Relaxed crystal structures

Sr2BiI (R-3m), relaxed in r2SCAN:
{"group": "R-3m", "cell": {"a": 4.917, "c": 23.691}, "sites": [["I", "3a", 0, 0, 0], ["Bi", "3b", 0, 0, 0.5], ["Sr", "6c", 0, 0, 0.2378]]}

CaBi2S4 (R-3m), relaxed in r2SCAN:
{"group": "R-3m", "cell": {"a": 4.038, "c": 38.959}, "sites": [["Ca", "3a", 0, 0, 0], ["Bi", "6c", 0, 0, 0.4239], ["S", "6c", 0, 0, 0.1268], ["S", "6c", 0, 0, 0.2919]]}

CaBi2Se2S2 (R-3m), relaxed in r2SCAN:
{"group": "R-3m", "cell": {"a": 4.096, "c": 39.955}, "sites": [["Ca", "3a", 0, 0, 0], ["Bi", "6c", 0, 0, 0.4205], ["Se", "6c", 0, 0, 0.1266], ["S", "6c", 0, 0, 0.2934]]}

Ca2Bi2Se2S3 (R-3m), relaxed in r2SCAN:
{"group": "R-3m", "cell": {"a": 4.078, "c": 50.235}, "sites": [["S", "3a", 0, 0, 0], ["Ca", "6c", 0, 0, 0.3009], ["S", "6c", 0, 0, 0.3976], ["Bi", "6c", 0, 0, 0.1021], ["Se", "6c", 0, 0, 0.1998]]}

Ca4Bi2Se2S5 (R-3m), relaxed in r2SCAN:
{"group": "R-3m", "cell": {"a": 4.061, "c": 69.997}, "sites": [["S", "3a", 0, 0, 0], ["Ca", "6c", 0, 0, 0.3567], ["S", "6c", 0, 0, 0.2867], ["Ca", "6c", 0, 0, 0.07], ["S", "6c", 0, 0, 0.4263], ["Bi", "6c", 0, 0, 0.2132], ["Se", "6c", 0, 0, 0.1428]]}
